Relaxed structures: amorphous Ta80La20 oxide

A learned potential made each cell by melting and quenching, and DFT then relaxed it at 0 K.

A cell of the glass, with its volume free (La6O69Ta24), relaxed in r2SCAN+rVV10:
99
Lattice="11.2272 0 0 0 11.2272 0 0 0 11.2272" pbc="T T T"
O 7.827 2.086 0.436
O 11.063 8.092 0.41
O 0.309 0.272 0.557
Ta 3.574 2.964 0.795
O 4.263 4.628 0.787
O 2.325 9.834 0.893
O 6.944 10.472 0.911
O 5.296 1.955 1.003
O 10.641 3.107 0.967
O 7.215 7.891 1.324
Ta 8.362 0.499 1.395
Ta 9.512 8.181 1.354
O 4.465 8.366 1.801
O 9.371 10.042 1.917
O 9.593 6.361 2.057
O 1.736 6.82 2.447
O 9.722 1.231 2.555
O 3.536 2.55 2.627
La 0.531 10.518 2.609
O 7.002 0.961 2.752
O 0.35 4.601 2.761
O 4.22 11.171 2.829
Ta 10.558 2.943 2.93
Ta 5.259 1.541 3.046
Ta 6.173 7.794 2.961
O 10.769 8.351 2.996
O 0.968 1.706 3.146
Ta 11.178 6.414 3.113
O 8.825 3.732 3.32
O 4.757 6.455 3.343
Ta 3.205 7.571 3.302
O 7.212 6.265 3.481
O 2.476 9.355 3.627
O 7.509 8.97 3.736
O 5.92 3.226 3.973
Ta 7.322 4.502 4.109
O 4.941 8.815 4.277
Ta 3.888 10.432 4.594
O 11.09 3.15 4.822
O 8.612 0.336 4.928
O 2.236 0.281 5.022
O 5.143 0.691 4.991
Ta 1.436 2.105 4.964
O 10.85 6.436 4.966
O 2.726 7.094 5.081
Ta 8.592 9.762 5.098
O 2.849 3.295 5.303
O 10.414 9.397 5.621
O 7.726 4.704 5.832
O 8.407 7.678 6.026
O 3.382 9.444 6.327
O 4.484 5.557 6.392
O 0.499 1.387 6.51
La 7.063 1.164 6.612
Ta 10.357 7.391 6.569
Ta 3.844 7.453 6.616
O 7.403 10.008 6.553
Ta 4.094 3.748 6.733
O 9.143 2.6 6.948
O 5.62 8.02 6.934
La 1.273 10.29 7.048
O 5.807 3.177 7.053
O 0.754 8.032 7.302
O 3.427 1.807 7.518
Ta 7.378 8.181 7.622
O 10.151 5.953 7.694
Ta 10.496 1.902 7.943
O 9.691 0.197 8.081
La 8.25 4.58 8.143
O 9.395 8.524 8.118
O 3.17 7.033 8.233
O 3.192 4.189 8.347
O 7.18 6.616 8.593
O 0.828 3.095 8.68
O 1.304 0.707 8.89
O 6.84 1.395 9.013
Ta 2.634 2.298 9.103
O 7.252 9.547 9.091
O 9.766 2.933 9.476
Ta 9.406 10.027 9.455
La 0.94 7.328 9.622
O 0.037 9.799 9.613
O 2.536 9.383 9.652
La 4.649 5.586 9.889
O 6.747 4.137 9.996
O 4.41 2.819 10.06
O 10.955 5.441 10.442
Ta 6.379 2.382 10.47
Ta 0.01 3.683 10.548
O 5.408 7.628 10.649
O 4.99 10.023 10.632
Ta 1.56 10.886 10.612
O 9.063 0.044 10.776
O 2.837 1.128 10.778
O 8.72 8.658 10.794
O 1.947 3.482 10.922
O 2.894 7.016 10.887
Ta 6.674 9.068 10.929
Ta 3.679 8.732 11.178
